Relaxed surfaces of Ba6Bi4O (P4/mnc)

Miller indices refer to the conventional cell with roughly a = 9.3 Å, c = 10.2 Å. A slab's termination, or an adsorbate's site, needn't be the most stable one. Unless it was free, the lattice is the bulk crystal's, which may come from another functional.

A (310) slab with N added as an adsorbate (72 Ba, 48 Bi, 1 N and 12 O atoms), relaxed in RPBE with the first 80 atoms held:
133
Lattice="20.5264 0 0 0 30.014 0 0 0 23.4342" pbc="T T F"
Ba 5.132 6.014 6.808
Ba 15.395 6.014 6.808
Bi 2.494 20.91 6.909
Bi 7.769 20.91 6.909
Bi 12.758 20.91 6.909
Bi 18.032 20.91 6.909
Ba 0 6.103 7.335
Ba 10.263 6.103 7.335
Ba 5.132 10.964 7.302
Ba 15.395 10.964 7.302
O 0 14.161 7.275
O 10.263 14.161 7.275
Ba 2.889 0.024 7.435
Ba 7.375 0.024 7.435
Ba 13.152 0.024 7.435
Ba 17.638 0.024 7.435
Ba 0 11.455 7.365
Ba 10.263 11.455 7.365
Ba 0 23.497 7.405
Ba 10.263 23.497 7.405
Ba 2.274 14.839 7.472
Ba 7.989 14.839 7.472
Ba 12.537 14.839 7.472
Ba 18.252 14.839 7.472
Bi 2.609 3.649 7.672
Bi 7.654 3.649 7.672
Bi 12.872 3.649 7.672
Bi 17.918 3.649 7.672
Ba 0 18.748 7.733
Ba 10.263 18.748 7.733
Bi 2.589 8.665 7.846
Bi 7.674 8.665 7.846
Bi 12.853 8.665 7.846
Bi 17.937 8.665 7.846
Bi 2.469 26.13 7.782
Bi 7.794 26.13 7.782
Bi 12.732 26.13 7.782
Bi 18.057 26.13 7.782
Ba 5.132 23.42 7.856
Ba 15.395 23.42 7.856
O 5.132 29.894 8.11
O 15.395 29.894 8.11
Ba 5.132 19.071 8.295
Ba 15.395 19.071 8.295
Ba 5.132 27.582 9.654
Ba 15.395 27.582 9.654
Bi 2.564 12.14 9.78
Bi 7.699 12.14 9.78
Bi 12.828 12.14 9.78
Bi 17.962 12.14 9.78
Ba 5.132 2.194 9.9
Ba 15.395 2.194 9.9
Ba 0 2.747 10.183
Ba 10.263 2.747 10.183
Ba 0 27.307 10.211
Ba 10.263 27.307 10.211
Bi 2.568 17.329 10.34
Bi 7.695 17.329 10.34
Bi 12.832 17.329 10.34
Bi 17.958 17.329 10.34
O 0 6.017 10.467
Ba 2.415 6.017 10.467
Ba 7.849 6.017 10.467
O 10.263 6.017 10.467
Ba 12.678 6.017 10.467
Ba 18.112 6.017 10.467
Ba 2.717 21.024 10.467
O 5.132 21.024 10.467
Ba 7.546 21.024 10.467
Ba 12.981 21.024 10.467
O 15.395 21.024 10.467
Ba 17.809 21.024 10.467
Bi 2.568 24.718 10.595
Bi 7.695 24.718 10.595
Bi 12.832 24.718 10.595
Bi 17.958 24.718 10.595
Ba 0 14.741 10.723
Ba 10.263 14.741 10.723
Ba 0 9.286 10.751
Ba 10.263 9.286 10.751
Ba 5.183 9.807 11.12
Ba 15.442 9.803 11.117
Ba 5.126 14.31 11.168
Ba 15.368 14.316 11.156
Bi 17.941 29.745 11.205
Bi 7.686 29.757 11.195
Bi 2.514 0.062 11.324
Bi 12.786 0.039 11.354
Ba 15.425 22.932 12.646
Ba 5.006 22.905 12.68
O 5.131 12.075 12.813
O 15.384 12.068 12.808
N 2.526 22.226 12.817
Bi 2.558 2.872 12.864
Bi 12.822 2.877 12.867
Ba 5.281 18.449 13.003
Ba 15.39 18.575 13.043
Bi 7.8 15.828 13.11
Bi 17.969 15.831 13.109
Bi 2.509 15.867 13.124
Bi 12.776 15.854 13.123
Ba 10.231 23.233 13.214
Bi 7.654 3.593 13.304
Bi 17.92 3.585 13.293
Bi 12.98 8.249 13.289
Bi 2.713 8.256 13.291
Bi 7.853 8.535 13.303
Bi 18.109 8.528 13.3
Ba 0.323 23.162 13.341
Ba 20.414 18.365 13.412
Ba 2.893 11.937 13.502
Ba 13.145 11.939 13.491
Ba 7.388 12.07 13.529
Ba 17.639 12.065 13.523
Ba 10.292 18.487 13.49
Ba 18.28 27.049 13.486
Ba 7.976 27.089 13.49
Ba 10.266 5.955 13.599
Ba 20.522 5.958 13.598
Ba 12.478 27.207 13.609
Ba 2.262 27.277 13.567
Ba 10.062 0.544 13.671
Ba 20.321 0.542 13.665
Ba 5.424 1.062 13.706
Ba 15.684 1.053 13.706
O 10.231 27.87 13.803
O 20.52 27.871 13.773
Bi 7.76 21.03 14.047
Bi 12.766 21.114 14.028
Bi 18.119 21.063 13.996
Ba 5.47 6.294 14.338
Ba 15.728 6.281 14.341
Bi 2.654 20.66 14.377

A (310) slab with N added as an adsorbate (72 Ba, 48 Bi, 1 N and 12 O atoms), relaxed in RPBE with the first 80 atoms held:
133
Lattice="20.5264 0 0 0 30.014 0 0 0 23.4342" pbc="T T F"
Ba 5.132 6.014 6.808
Ba 15.395 6.014 6.808
Bi 2.494 20.91 6.909
Bi 7.769 20.91 6.909
Bi 12.758 20.91 6.909
Bi 18.032 20.91 6.909
Ba 0 6.103 7.335
Ba 10.263 6.103 7.335
Ba 5.132 10.964 7.302
Ba 15.395 10.964 7.302
O 0 14.161 7.275
O 10.263 14.161 7.275
Ba 2.889 0.024 7.435
Ba 7.375 0.024 7.435
Ba 13.152 0.024 7.435
Ba 17.638 0.024 7.435
Ba 0 11.455 7.365
Ba 10.263 11.455 7.365
Ba 0 23.497 7.405
Ba 10.263 23.497 7.405
Ba 2.274 14.839 7.472
Ba 7.989 14.839 7.472
Ba 12.537 14.839 7.472
Ba 18.252 14.839 7.472
Bi 2.609 3.649 7.672
Bi 7.654 3.649 7.672
Bi 12.872 3.649 7.672
Bi 17.918 3.649 7.672
Ba 0 18.748 7.733
Ba 10.263 18.748 7.733
Bi 2.589 8.665 7.846
Bi 7.674 8.665 7.846
Bi 12.853 8.665 7.846
Bi 17.937 8.665 7.846
Bi 2.469 26.13 7.782
Bi 7.794 26.13 7.782
Bi 12.732 26.13 7.782
Bi 18.057 26.13 7.782
Ba 5.132 23.42 7.856
Ba 15.395 23.42 7.856
O 5.132 29.894 8.11
O 15.395 29.894 8.11
Ba 5.132 19.071 8.295
Ba 15.395 19.071 8.295
Ba 5.132 27.582 9.654
Ba 15.395 27.582 9.654
Bi 2.564 12.14 9.78
Bi 7.699 12.14 9.78
Bi 12.828 12.14 9.78
Bi 17.962 12.14 9.78
Ba 5.132 2.194 9.9
Ba 15.395 2.194 9.9
Ba 0 2.747 10.183
Ba 10.263 2.747 10.183
Ba 0 27.307 10.211
Ba 10.263 27.307 10.211
Bi 2.568 17.329 10.34
Bi 7.695 17.329 10.34
Bi 12.832 17.329 10.34
Bi 17.958 17.329 10.34
O 0 6.017 10.467
Ba 2.415 6.017 10.467
Ba 7.849 6.017 10.467
O 10.263 6.017 10.467
Ba 12.678 6.017 10.467
Ba 18.112 6.017 10.467
Ba 2.717 21.024 10.467
O 5.132 21.024 10.467
Ba 7.546 21.024 10.467
Ba 12.981 21.024 10.467
O 15.395 21.024 10.467
Ba 17.809 21.024 10.467
Bi 2.568 24.718 10.595
Bi 7.695 24.718 10.595
Bi 12.832 24.718 10.595
Bi 17.958 24.718 10.595
Ba 0 14.741 10.723
Ba 10.263 14.741 10.723
Ba 0 9.286 10.751
Ba 10.263 9.286 10.751
Ba 5.077 9.825 11.124
Ba 15.344 9.809 11.117
Ba 5.137 14.345 11.171
Ba 15.413 14.337 11.181
Bi 12.855 29.751 11.195
Bi 2.537 29.66 11.284
Bi 7.728 30.007 11.348
Bi 18.105 0.064 11.529
Ba 5.128 22.955 12.6
Ba 15.387 22.954 12.618
O 5.133 12.112 12.814
O 15.402 12.097 12.818
Bi 7.696 2.806 12.861
Bi 17.935 2.999 12.855
Bi 2.493 15.916 13.13
Bi 7.751 15.883 13.13
Bi 12.782 15.895 13.125
Bi 18.042 15.896 13.136
Ba 5.117 18.613 13.067
Ba 15.412 18.609 13.063
Ba 0.02 23.686 13.134
Bi 2.723 3.703 13.208
Ba 10.277 23.257 13.202
Bi 12.875 3.572 13.288
Bi 7.57 8.28 13.282
Bi 17.809 8.262 13.287
Bi 12.687 8.523 13.298
Bi 2.405 8.577 13.313
Ba 17.644 11.949 13.491
Ba 7.377 11.97 13.488
Ba 2.875 12.11 13.526
Ba 13.143 12.079 13.52
Ba 10.262 18.506 13.505
Ba 0.003 18.584 13.493
Ba 12.578 27.077 13.477
Ba 10.264 5.937 13.582
Ba 0.008 5.981 13.587
O 20.424 26.281 13.561
Ba 2.278 27.011 13.627
Ba 18.234 26.966 13.563
Ba 8.082 27.181 13.572
N 2.499 29.523 13.616
Ba 10.477 0.547 13.655
Ba 15.148 1.067 13.702
Ba 4.653 0.861 13.771
Ba 0.501 1.003 13.832
O 10.311 27.817 13.755
Bi 7.766 21.122 14.035
Bi 12.762 21.094 14.035
Bi 2.463 21.206 14.014
Bi 18.087 21.23 14.002
Ba 15.074 6.261 14.32
Ba 4.813 6.359 14.347

A (310) slab with N added as an adsorbate (72 Ba, 48 Bi, 1 N and 12 O atoms), relaxed in RPBE with the first 80 atoms held:
133
Lattice="20.5264 0 0 0 30.014 0 0 0 23.4342" pbc="T T F"
Ba 5.132 6.014 6.808
Ba 15.395 6.014 6.808
Bi 2.494 20.91 6.909
Bi 7.769 20.91 6.909
Bi 12.758 20.91 6.909
Bi 18.032 20.91 6.909
Ba 0 6.103 7.335
Ba 10.263 6.103 7.335
Ba 5.132 10.964 7.302
Ba 15.395 10.964 7.302
O 0 14.161 7.275
O 10.263 14.161 7.275
Ba 2.889 0.024 7.435
Ba 7.375 0.024 7.435
Ba 13.152 0.024 7.435
Ba 17.638 0.024 7.435
Ba 0 11.455 7.365
Ba 10.263 11.455 7.365
Ba 0 23.497 7.405
Ba 10.263 23.497 7.405
Ba 2.274 14.839 7.472
Ba 7.989 14.839 7.472
Ba 12.537 14.839 7.472
Ba 18.252 14.839 7.472
Bi 2.609 3.649 7.672
Bi 7.654 3.649 7.672
Bi 12.872 3.649 7.672
Bi 17.918 3.649 7.672
Ba 0 18.748 7.733
Ba 10.263 18.748 7.733
Bi 2.589 8.665 7.846
Bi 7.674 8.665 7.846
Bi 12.853 8.665 7.846
Bi 17.937 8.665 7.846
Bi 2.469 26.13 7.782
Bi 7.794 26.13 7.782
Bi 12.732 26.13 7.782
Bi 18.057 26.13 7.782
Ba 5.132 23.42 7.856
Ba 15.395 23.42 7.856
O 5.132 29.894 8.11
O 15.395 29.894 8.11
Ba 5.132 19.071 8.295
Ba 15.395 19.071 8.295
Ba 5.132 27.582 9.654
Ba 15.395 27.582 9.654
Bi 2.564 12.14 9.78
Bi 7.699 12.14 9.78
Bi 12.828 12.14 9.78
Bi 17.962 12.14 9.78
Ba 5.132 2.194 9.9
Ba 15.395 2.194 9.9
Ba 0 2.747 10.183
Ba 10.263 2.747 10.183
Ba 0 27.307 10.211
Ba 10.263 27.307 10.211
Bi 2.568 17.329 10.34
Bi 7.695 17.329 10.34
Bi 12.832 17.329 10.34
Bi 17.958 17.329 10.34
O 0 6.017 10.467
Ba 2.415 6.017 10.467
Ba 7.849 6.017 10.467
O 10.263 6.017 10.467
Ba 12.678 6.017 10.467
Ba 18.112 6.017 10.467
Ba 2.717 21.024 10.467
O 5.132 21.024 10.467
Ba 7.546 21.024 10.467
Ba 12.981 21.024 10.467
O 15.395 21.024 10.467
Ba 17.809 21.024 10.467
Bi 2.568 24.718 10.595
Bi 7.695 24.718 10.595
Bi 12.832 24.718 10.595
Bi 17.958 24.718 10.595
Ba 0 14.741 10.723
Ba 10.263 14.741 10.723
Ba 0 9.286 10.751
Ba 10.263 9.286 10.751
Ba 5.153 9.768 11.093
Ba 15.438 9.82 11.123
Ba 5.13 14.331 11.173
Ba 15.386 14.346 11.161
Bi 7.712 29.787 11.189
Bi 17.961 29.756 11.189
Bi 12.77 0.04 11.322
Bi 2.54 0.077 11.381
Ba 15.401 22.945 12.644
Ba 5.124 22.953 12.65
O 5.14 12.032 12.812
O 15.392 12.089 12.809
Bi 12.82 2.875 12.854
Bi 2.569 2.963 12.882
N 7.776 1.081 13.113
Bi 2.509 15.861 13.125
Bi 7.755 15.869 13.126
Bi 12.764 15.873 13.128
Bi 18.016 15.884 13.12
Ba 5.132 18.582 13.062
Ba 15.394 18.581 13.064
Bi 7.704 3.417 13.166
Ba 10.284 23.276 13.192
Ba 20.524 23.254 13.199
Bi 17.89 3.592 13.3
Bi 2.676 8.258 13.3
Bi 7.726 8.278 13.327
Bi 12.941 8.272 13.301
Bi 18.096 8.538 13.299
Ba 2.889 11.946 13.483
Ba 7.385 11.979 13.487
Ba 13.153 11.982 13.488
Ba 17.651 12.09 13.515
Ba 0.005 18.5 13.497
Ba 10.259 18.509 13.499
Ba 18.25 27.097 13.495
Ba 10.341 5.908 13.571
Ba 20.503 5.947 13.598
Ba 7.983 26.998 13.556
Ba 2.226 27.203 13.605
Ba 12.545 27.156 13.556
Ba 20.334 0.557 13.665
Ba 15.675 1.042 13.694
O 10.255 27.646 13.742
Ba 10.108 0.449 13.788
Ba 5.378 0.889 13.811
O 20.505 27.876 13.786
Bi 2.491 21.099 14.025
Bi 7.78 21.132 14.026
Bi 12.758 21.106 14.027
Bi 18.036 21.095 14.028
Ba 5.2 6.049 14.214
Ba 15.717 6.296 14.335

A (310) slab with N added as an adsorbate (72 Ba, 48 Bi, 1 N and 12 O atoms), relaxed in RPBE with the first 80 atoms held:
133
Lattice="20.5264 0 0 0 30.014 0 0 0 23.4342" pbc="T T F"
Ba 5.132 6.014 6.808
Ba 15.395 6.014 6.808
Bi 2.494 20.91 6.909
Bi 7.769 20.91 6.909
Bi 12.758 20.91 6.909
Bi 18.032 20.91 6.909
Ba 0 6.103 7.335
Ba 10.263 6.103 7.335
Ba 5.132 10.964 7.302
Ba 15.395 10.964 7.302
O 0 14.161 7.275
O 10.263 14.161 7.275
Ba 2.889 0.024 7.435
Ba 7.375 0.024 7.435
Ba 13.152 0.024 7.435
Ba 17.638 0.024 7.435
Ba 0 11.455 7.365
Ba 10.263 11.455 7.365
Ba 0 23.497 7.405
Ba 10.263 23.497 7.405
Ba 2.274 14.839 7.472
Ba 7.989 14.839 7.472
Ba 12.537 14.839 7.472
Ba 18.252 14.839 7.472
Bi 2.609 3.649 7.672
Bi 7.654 3.649 7.672
Bi 12.872 3.649 7.672
Bi 17.918 3.649 7.672
Ba 0 18.748 7.733
Ba 10.263 18.748 7.733
Bi 2.589 8.665 7.846
Bi 7.674 8.665 7.846
Bi 12.853 8.665 7.846
Bi 17.937 8.665 7.846
Bi 2.469 26.13 7.782
Bi 7.794 26.13 7.782
Bi 12.732 26.13 7.782
Bi 18.057 26.13 7.782
Ba 5.132 23.42 7.856
Ba 15.395 23.42 7.856
O 5.132 29.894 8.11
O 15.395 29.894 8.11
Ba 5.132 19.071 8.295
Ba 15.395 19.071 8.295
Ba 5.132 27.582 9.654
Ba 15.395 27.582 9.654
Bi 2.564 12.14 9.78
Bi 7.699 12.14 9.78
Bi 12.828 12.14 9.78
Bi 17.962 12.14 9.78
Ba 5.132 2.194 9.9
Ba 15.395 2.194 9.9
Ba 0 2.747 10.183
Ba 10.263 2.747 10.183
Ba 0 27.307 10.211
Ba 10.263 27.307 10.211
Bi 2.568 17.329 10.34
Bi 7.695 17.329 10.34
Bi 12.832 17.329 10.34
Bi 17.958 17.329 10.34
O 0 6.017 10.467
Ba 2.415 6.017 10.467
Ba 7.849 6.017 10.467
O 10.263 6.017 10.467
Ba 12.678 6.017 10.467
Ba 18.112 6.017 10.467
Ba 2.717 21.024 10.467
O 5.132 21.024 10.467
Ba 7.546 21.024 10.467
Ba 12.981 21.024 10.467
O 15.395 21.024 10.467
Ba 17.809 21.024 10.467
Bi 2.568 24.718 10.595
Bi 7.695 24.718 10.595
Bi 12.832 24.718 10.595
Bi 17.958 24.718 10.595
Ba 0 14.741 10.723
Ba 10.263 14.741 10.723
Ba 0 9.286 10.751
Ba 10.263 9.286 10.751
Ba 5.132 9.798 11.109
Ba 15.396 9.795 11.107
Ba 5.142 14.321 11.174
Ba 15.392 14.311 11.169
Bi 2.58 29.876 11.29
Bi 7.701 29.894 11.262
Bi 12.825 29.893 11.259
Bi 17.951 29.898 11.285
Ba 15.36 22.962 12.533
N 19.451 20.946 12.552
Ba 5.175 22.972 12.632
O 5.131 12.085 12.815
O 15.398 12.078 12.814
Ba 15.354 18.52 13
Bi 2.585 3.321 13.06
Bi 17.938 3.314 13.053
Bi 7.672 3.351 13.084
Bi 12.851 3.357 13.088
Bi 2.496 15.881 13.098
Bi 7.766 15.868 13.121
Bi 12.763 15.857 13.12
Bi 18.026 15.874 13.104
Ba 5.143 18.581 13.077
Ba 20.498 23.05 13.101
Ba 10.295 23.262 13.206
Bi 2.593 8.359 13.288
Bi 7.667 8.366 13.286
Bi 12.858 8.365 13.286
Bi 17.931 8.353 13.288
Ba 20.487 18.73 13.308
Ba 2.881 12 13.502
Ba 7.38 11.993 13.511
Ba 13.149 11.99 13.51
Ba 17.648 11.991 13.504
Ba 10.282 18.504 13.505
Ba 2.23 27.073 13.52
Ba 18.267 27.102 13.509
Ba 8.011 27.169 13.517
Ba 12.521 27.172 13.521
Ba 0.008 0.513 13.648
Ba 10.263 0.57 13.646
Ba 0.002 5.902 13.593
Ba 10.261 5.916 13.608
Ba 5.14 1.043 13.681
Ba 15.375 1.045 13.683
O 20.516 27.844 13.738
O 10.265 27.885 13.759
Bi 7.814 21.101 14.026
Bi 12.803 21.102 14.044
Ba 5.137 6.003 14.132
Ba 15.385 6.005 14.134
Bi 2.702 21.109 14.132
Bi 17.903 21.089 14.195

A (310) slab (72 Ba, 48 Bi and 12 O atoms), relaxed in RPBE with the first 80 atoms held:
132
Lattice="20.5264 0 0 0 30.014 0 0 0 23.4342" pbc="T T F"
Ba 5.132 6.014 6.808
Ba 15.395 6.014 6.808
Bi 2.494 20.91 6.909
Bi 7.769 20.91 6.909
Bi 12.758 20.91 6.909
Bi 18.032 20.91 6.909
Ba 0 6.103 7.335
Ba 10.263 6.103 7.335
Ba 5.132 10.964 7.302
Ba 15.395 10.964 7.302
O 0 14.161 7.275
O 10.263 14.161 7.275
Ba 2.889 0.024 7.435
Ba 7.375 0.024 7.435
Ba 13.152 0.024 7.435
Ba 17.638 0.024 7.435
Ba 0 11.455 7.365
Ba 10.263 11.455 7.365
Ba 0 23.497 7.405
Ba 10.263 23.497 7.405
Ba 2.274 14.839 7.472
Ba 7.989 14.839 7.472
Ba 12.537 14.839 7.472
Ba 18.252 14.839 7.472
Bi 2.609 3.649 7.672
Bi 7.654 3.649 7.672
Bi 12.872 3.649 7.672
Bi 17.918 3.649 7.672
Ba 0 18.748 7.733
Ba 10.263 18.748 7.733
Bi 2.589 8.665 7.846
Bi 7.674 8.665 7.846
Bi 12.853 8.665 7.846
Bi 17.937 8.665 7.846
Bi 2.469 26.13 7.782
Bi 7.794 26.13 7.782
Bi 12.732 26.13 7.782
Bi 18.057 26.13 7.782
Ba 5.132 23.42 7.856
Ba 15.395 23.42 7.856
O 5.132 29.894 8.11
O 15.395 29.894 8.11
Ba 5.132 19.071 8.295
Ba 15.395 19.071 8.295
Ba 5.132 27.582 9.654
Ba 15.395 27.582 9.654
Bi 2.564 12.14 9.78
Bi 7.699 12.14 9.78
Bi 12.828 12.14 9.78
Bi 17.962 12.14 9.78
Ba 5.132 2.194 9.9
Ba 15.395 2.194 9.9
Ba 0 2.747 10.183
Ba 10.263 2.747 10.183
Ba 0 27.307 10.211
Ba 10.263 27.307 10.211
Bi 2.568 17.329 10.34
Bi 7.695 17.329 10.34
Bi 12.832 17.329 10.34
Bi 17.958 17.329 10.34
O 0 6.017 10.467
Ba 2.415 6.017 10.467
Ba 7.849 6.017 10.467
O 10.263 6.017 10.467
Ba 12.678 6.017 10.467
Ba 18.112 6.017 10.467
Ba 2.717 21.024 10.467
O 5.132 21.024 10.467
Ba 7.546 21.024 10.467
Ba 12.981 21.024 10.467
O 15.395 21.024 10.467
Ba 17.809 21.024 10.467
Bi 2.568 24.718 10.595
Bi 7.695 24.718 10.595
Bi 12.832 24.718 10.595
Bi 17.958 24.718 10.595
Ba 0 14.741 10.723
Ba 10.263 14.741 10.723
Ba 0 9.286 10.751
Ba 10.263 9.286 10.751
Ba 5.083 9.839 11.125
Ba 15.34 9.814 11.116
Ba 15.413 14.341 11.176
Ba 5.137 14.355 11.165
Bi 12.865 29.745 11.211
Bi 7.736 0.021 11.334
Bi 2.486 29.737 11.346
Bi 18.105 0.072 11.584
Ba 5.141 22.957 12.62
Ba 15.383 22.957 12.619
Bi 7.703 2.847 12.848
O 5.136 12.123 12.812
O 15.401 12.101 12.815
Bi 17.963 3.02 12.905
Bi 2.496 15.924 13.128
Bi 7.754 15.882 13.128
Bi 12.782 15.893 13.122
Bi 18.039 15.899 13.134
Ba 5.122 18.612 13.066
Ba 15.407 18.608 13.065
Ba 0 23.598 13.121
Ba 10.263 23.26 13.2
Bi 12.876 3.572 13.286
Bi 7.575 8.295 13.282
Bi 17.797 8.271 13.281
Bi 12.686 8.532 13.299
Bi 2.403 8.606 13.303
Bi 2.708 3.737 13.416
Ba 7.377 11.986 13.49
Ba 17.642 11.955 13.489
Ba 2.88 12.131 13.526
Ba 13.145 12.086 13.521
Ba 10.263 18.504 13.502
Ba 20.524 18.581 13.501
O 20.517 26.275 13.541
Ba 2.287 26.895 13.519
Ba 12.549 27.071 13.488
Ba 10.273 5.963 13.595
Ba 0.005 6.055 13.634
Ba 18.29 26.958 13.585
Ba 8.033 27.2 13.588
Ba 10.468 0.529 13.656
Ba 4.852 1.049 13.725
Ba 15.147 1.062 13.718
Ba 0.37 1.187 13.808
O 10.288 27.834 13.76
Bi 7.772 21.105 14.027
Bi 12.754 21.102 14.03
Bi 2.463 21.208 14.009
Bi 18.063 21.214 14.009
Ba 15.068 6.272 14.33
Ba 4.808 6.455 14.418

A (001) slab (48 Ba, 32 Bi and 8 O atoms), relaxed in r2SCAN+rVV10 with the first 44 atoms held:
88
Lattice="13.0716 0 0 -0.0115 13.0625 0 0 0 33.4494" pbc="T T F"
O 0 0 12.916
Ba 2.94 1.153 12.916
Ba 11.918 2.925 12.916
Ba 7.683 3.607 12.916
Ba 3.59 5.378 12.916
O 6.53 6.531 12.916
Ba 9.47 7.685 12.916
Ba 5.377 9.456 12.916
Ba 1.142 10.138 12.916
Ba 10.12 11.909 12.916
Ba 0 0 15.33
Ba 6.53 6.531 15.33
Bi 9.806 1.499 15.426
Bi 1.498 3.268 15.422
Bi 5.032 3.263 15.422
Bi 9.796 5.033 15.426
Bi 3.264 8.03 15.426
Bi 8.028 9.799 15.422
Bi 11.562 9.795 15.422
Bi 3.254 11.564 15.426
Ba 6.536 0 15.518
Ba -0.006 6.531 15.518
O 6.536 0 17.932
Ba 3.608 1.148 17.932
Ba 7.686 2.939 17.932
Ba 11.915 3.592 17.932
Ba 2.922 5.383 17.932
O -0.006 6.531 17.932
Ba 10.138 7.68 17.932
Ba 1.145 9.47 17.932
Ba 5.374 10.124 17.932
Ba 9.452 11.914 17.932
Ba 6.536 0 20.346
Ba -0.006 6.531 20.346
Bi 9.806 1.499 20.438
Bi 1.498 3.268 20.442
Bi 5.032 3.263 20.442
Bi 9.796 5.033 20.438
Bi 3.264 8.03 20.438
Bi 8.028 9.799 20.442
Bi 11.562 9.795 20.442
Bi 3.254 11.564 20.438
Ba 0 0 20.533
Ba 6.53 6.531 20.533
Ba 4.166 0.997 8.099
Ba 2.364 5.535 8.099
Ba 10.696 7.528 8.099
Ba 8.894 12.066 8.099
O 6.536 0 8.333
Ba 7.758 2.898 8.333
Ba 11.843 3.633 8.333
O -0.006 6.531 8.333
Ba 1.217 9.429 8.333
Ba 5.302 10.164 8.333
Bi 9.836 1.288 10.399
Bi 1.356 3.248 10.406
Bi 5.174 3.283 10.406
Bi 9.766 5.243 10.399
Bi 3.294 7.82 10.399
Bi 7.886 9.779 10.406
Bi 11.704 9.814 10.406
Bi 3.224 11.774 10.399
Ba 0 0 10.469
Ba 6.53 6.531 10.469
Ba 6.536 0 10.831
Ba -0.006 6.531 10.831
Ba 2.897 1.039 22.982
Ba 12.029 2.903 22.981
Ba 7.573 3.628 22.981
Ba 3.633 5.492 22.982
Ba 9.427 7.57 22.982
Ba 5.487 9.434 22.981
Ba 1.032 10.16 22.981
Ba 10.163 12.024 22.982
O 0 0 23.055
O 6.53 6.531 23.055
Bi 9.59 1.736 25.342
Bi 4.794 3.053 25.344
Bi 1.736 3.479 25.344
Bi 10.012 4.795 25.342
Bi 3.048 8.267 25.342
Bi 11.324 9.584 25.344
Bi 8.266 10.01 25.344
Bi 3.47 11.326 25.342
Ba 0 0 25.554
Ba 6.53 6.531 25.554
Ba 6.536 0 26.23
Ba -0.006 6.531 26.23

A (101) slab (48 Ba, 32 Bi and 8 O atoms), relaxed in r2SCAN+rVV10 with the first 28 atoms held:
88
Lattice="13.6413 0 0 0.0087 18.4715 0 0 0 28.912" pbc="T T F"
Bi 8.928 1.239 12.155
Bi 2.11 3.363 12.154
Bi 8.933 10.474 12.155
Bi 2.114 12.598 12.154
Bi 7.498 5.856 13.715
Bi 0.68 7.98 13.715
Bi 7.503 15.091 13.715
Bi 0.684 17.215 13.715
Ba 3.626 5.865 14.214
Ba 10.448 7.972 14.213
Ba 3.631 15.1 14.214
Ba 10.453 17.207 14.213
Ba 13.538 4.608 14.698
Ba 6.72 9.226 14.698
Ba 13.543 13.844 14.698
Ba 6.724 18.462 14.698
Ba 2.528 1.715 15.404
Ba 9.349 2.884 15.404
Ba 2.532 10.951 15.404
Ba 9.353 12.119 15.404
Bi 12.62 1.237 15.557
Bi 5.801 3.361 15.556
Bi 12.625 10.473 15.557
Bi 5.806 12.597 15.556
O 1.672 4.607 16.334
O 8.495 9.225 16.334
O 1.677 13.843 16.334
O 8.499 18.461 16.334
Ba 6.061 4.538 7.918
Ba 6.065 13.773 7.918
Ba 12.991 9.201 7.958
Ba 12.995 18.437 7.958
Bi 12.012 3.306 8.598
Bi 12.017 12.542 8.598
Bi 5.393 1.202 8.716
Ba 8.962 1.351 8.714
Bi 5.398 10.438 8.716
Ba 8.966 10.587 8.714
Ba 1.967 2.749 8.751
Ba 1.971 11.984 8.751
O 0.904 0.491 9.617
O 0.908 9.727 9.617
O 7.356 4.894 9.834
O 7.36 14.13 9.834
Bi 3.551 5.795 10.032
Bi 3.556 15.031 10.032
Bi 10.628 7.923 10.227
Bi 10.632 17.159 10.227
Ba 0.088 6.012 10.64
Ba 6.926 7.393 10.551
Ba 0.093 15.248 10.64
Ba 6.93 16.629 10.551
Ba 9.567 4.642 10.839
Ba 9.571 13.878 10.839
Ba 2.866 9.11 10.919
Ba 2.87 18.346 10.919
Ba 12.805 1.286 11.617
Ba 5.9 3.39 11.618
Ba 12.809 10.521 11.617
Ba 5.905 12.626 11.618
Bi 11.132 5.749 17.118
Bi 4.311 8.083 17.117
Bi 11.137 14.985 17.118
Bi 4.316 17.319 17.117
Ba 7.616 6.32 17.373
Ba 0.794 7.519 17.371
Ba 7.62 15.556 17.373
Ba 0.799 16.755 17.371
Ba 3.428 4.602 18.06
Ba 10.251 9.232 18.059
Ba 3.432 13.837 18.06
Ba 10.255 18.468 18.059
Ba 6.706 1.279 18.387
Ba 13.53 3.32 18.384
Ba 6.711 10.515 18.387
Ba 13.534 12.556 18.384
Bi 3.016 1.063 18.87
Bi 9.836 3.54 18.872
Bi 3.02 10.298 18.87
Bi 9.841 12.776 18.872
Bi 1.117 5.88 20.463
Bi 7.939 7.959 20.465
Bi 1.122 15.116 20.463
Bi 7.943 17.195 20.465
Ba 11.018 6.102 20.834
Ba 4.195 7.735 20.831
Ba 11.022 15.338 20.834
Ba 4.199 16.97 20.831
